Relaxed crystal structures

NaCu2Ge2 (I4/mmm), relaxed in r2SCAN:
{"group": "I4/mmm", "cell": {"a": 4.114, "c": 10.087}, "sites": [["Na", "2a", 0, 0, 0], ["Cu", "4d", 0, 0.5, 0.25], ["Ge", "4e", 0, 0, 0.3766]]}
